Relaxed structures: Pnma GdGaO3(100) on Fd-3m Si(110)

1 cell of GdGaO3(100) on 2 of Si(110), with [001] along [001]; the film is strained by +2.8% and +1.4% in the plane and −1.6% along its normal. The learned potential PET-MAD placed the film on the substrate, for up to three pairs of terminations. DFT then relaxed up to 6 Å on each side of the interface, with the rest of the substrate held and the rest of the film rigid, and the same atoms of each slab alone.

The interface (14 Ga, 14 Gd, 4 H, 42 O and 48 Si atoms), relaxed in r2SCAN+rVV10:
122
Lattice="0 5.431 0 -7.6806 0 0 0 0 56" pbc="T T F"
H -7.673 2.223 7.051
H -3.832 2.223 7.051
H -5.749 4.58 7.051
H -1.909 4.58 7.051
Si -5.753 0.02 8.267
Si -1.913 0.02 8.267
Si -7.672 1.355 8.268
Si -3.832 1.355 8.268
Si -7.675 2.723 10.167
Si -3.835 2.723 10.167
Si -5.754 4.077 10.166
Si -1.914 4.077 10.166
Si -5.758 0.004 12.081
Si -1.918 0.004 12.081
Si -7.677 1.359 12.079
Si -3.836 1.359 12.079
Si -3.84 2.716 13.994
Si 0 2.716 13.994
Si -5.76 4.073 13.994
Si -1.92 4.073 13.994
Si -5.76 0 15.914
Si -1.92 0 15.914
Si -3.84 1.358 15.914
Si 0 1.358 15.914
Si -3.84 2.716 17.834
Si 0 2.716 17.834
Si -5.76 4.073 17.834
Si -1.92 4.073 17.834
Si -5.76 0 19.755
Si -1.92 0 19.755
Si -3.84 1.358 19.755
Si 0 1.358 19.755
Si -3.84 2.716 21.675
Si 0 2.716 21.675
Si -5.76 4.073 21.675
Si -1.92 4.073 21.675
Si -5.76 0 23.595
Si -1.92 0 23.595
Si -3.84 1.358 23.595
Si 0 1.358 23.595
Si -3.838 2.731 25.509
Si -0.014 2.702 25.525
Si -5.776 4.056 25.525
Si -1.916 4.079 25.507
Si -5.773 0.033 27.414
Si -1.935 0.001 27.416
Si -3.858 1.336 27.391
Si -0.002 1.376 27.473
Si -3.918 2.688 29.271
Si -7.656 2.909 29.267
Si -2.022 4.077 29.303
Si -5.693 4.231 29.394
O -4.054 1.952 30.797
O -7.638 2.146 30.787
Ga -0.36 0.085 30.896
O -5.273 4.773 30.983
Ga -3.82 0.222 31.808
O -1.984 0.623 32.027
Gd -1.895 2.824 31.995
Gd -5.885 2.773 32.223
O -3.49 4.079 32.99
O -0.323 3.983 33.065
O -4.399 1.308 33.339
O -7.307 1.348 33.543
Gd -1.768 0.085 34.232
O -5.729 3.503 34.423
O -1.994 2.369 34.633
Ga -7.643 2.906 34.621
Ga -3.88 2.973 34.615
Gd -5.795 0.308 34.874
O -3.373 4.548 35.705
O -0.384 4.496 35.74
O -7.267 1.806 36.197
O -4.288 1.838 36.192
Gd -1.937 3.003 36.996
O -5.752 5.055 37.136
Ga -3.854 0.202 37.307
Ga -0.014 0.201 37.306
O -1.956 0.776 37.475
Gd -5.771 2.831 37.614
O -3.42 3.993 38.42
O -0.439 4.026 38.413
O -7.26 1.278 38.913
O -4.281 1.31 38.918
Gd -1.93 0.112 39.719
O -5.797 3.491 39.858
Ga -3.854 2.916 40.027
Ga -0.014 2.914 40.027
O -1.91 2.337 40.195
Gd -5.777 0.288 40.336
O -3.426 4.521 41.138
O -0.449 4.552 41.14
O -7.267 1.806 41.639
O -4.288 1.838 41.634
Gd -1.937 3.003 42.439
O -5.752 5.055 42.579
Ga -3.854 0.202 42.749
Ga -0.014 0.201 42.749
O -1.956 0.776 42.917
Gd -5.771 2.831 43.056
O -3.42 3.993 43.862
O -0.439 4.026 43.856
O -7.268 1.327 44.342
O -4.294 1.321 44.345
Gd -1.937 0.125 45.11
O -5.778 3.461 45.399
Ga -3.821 2.9 45.486
Ga -0.048 2.904 45.485
O -1.931 2.328 45.683
Gd -5.778 0.346 45.801
O -3.446 4.575 46.431
O -0.427 4.575 46.434
O -7.298 1.773 47.131
O -4.253 1.774 47.125
Gd -1.933 2.934 47.996
O -5.772 5.281 48.035
Ga -3.717 0.056 48.081
Ga -0.152 0.058 48.083
Gd -5.774 3.117 48.3
O -1.936 0.764 48.413
O -3.712 3.842 49.009
O -0.154 3.846 49.013

The strained slab of Pnma GdGaO3(100) alone (14 Ga, 14 Gd and 42 O atoms), relaxed in r2SCAN+rVV10:
70
Lattice="0 5.431 0 -7.6806 0 0 0 0 32" pbc="T T F"
O -7.609 2.024 6.983
O -4.045 2.025 6.982
O -5.827 5.155 7.637
Gd -1.987 2.783 7.711
Ga -7.618 0.397 7.924
Ga -4.035 0.398 7.925
O -1.987 0.574 7.944
Gd -5.827 2.945 8.02
O -3.539 4.133 8.893
O -0.436 4.133 8.892
O -7.372 1.331 9.572
O -4.28 1.335 9.572
Gd -1.983 0.134 10.223
O -5.83 3.528 10.354
Ga -3.944 2.996 10.544
Ga -0.031 2.99 10.544
O -1.986 2.464 10.585
Gd -5.824 0.326 10.894
O -3.487 4.567 11.676
O -0.477 4.56 11.681
O -7.321 1.857 12.171
O -4.342 1.889 12.166
Gd -1.991 3.054 12.97
O -5.806 5.106 13.11
Ga -3.908 0.253 13.281
Ga -0.068 0.252 13.28
O -2.01 0.827 13.449
Gd -5.825 2.882 13.588
O -3.474 4.044 14.394
O -0.492 4.077 14.388
O -7.314 1.33 14.887
O -4.335 1.361 14.892
Gd -1.984 0.163 15.693
O -5.851 3.542 15.832
Ga -3.907 2.967 16.001
Ga -0.067 2.966 16.001
O -1.964 2.389 16.169
Gd -5.831 0.339 16.31
O -3.479 4.572 17.112
O -0.503 4.604 17.115
O -7.321 1.857 17.613
O -4.342 1.889 17.608
Gd -1.991 3.054 18.413
O -5.806 5.106 18.553
Ga -3.908 0.253 18.724
Ga -0.068 0.252 18.723
O -2.01 0.827 18.892
Gd -5.825 2.882 19.03
O -3.474 4.044 19.837
O -0.492 4.077 19.83
O -7.321 1.378 20.316
O -4.348 1.373 20.319
Gd -1.991 0.176 21.084
O -5.832 3.512 21.373
Ga -3.875 2.951 21.46
Ga -0.101 2.956 21.459
O -1.984 2.379 21.657
Gd -5.832 0.397 21.775
O -3.499 4.627 22.405
O -0.48 4.626 22.408
O -7.351 1.824 23.105
O -4.307 1.825 23.099
Gd -1.987 2.985 23.97
O -5.826 5.332 24.009
Ga -3.77 0.107 24.055
Ga -0.206 0.109 24.057
Gd -5.827 3.168 24.274
O -1.99 0.815 24.387
O -3.766 3.893 24.983
O -0.208 3.898 24.987
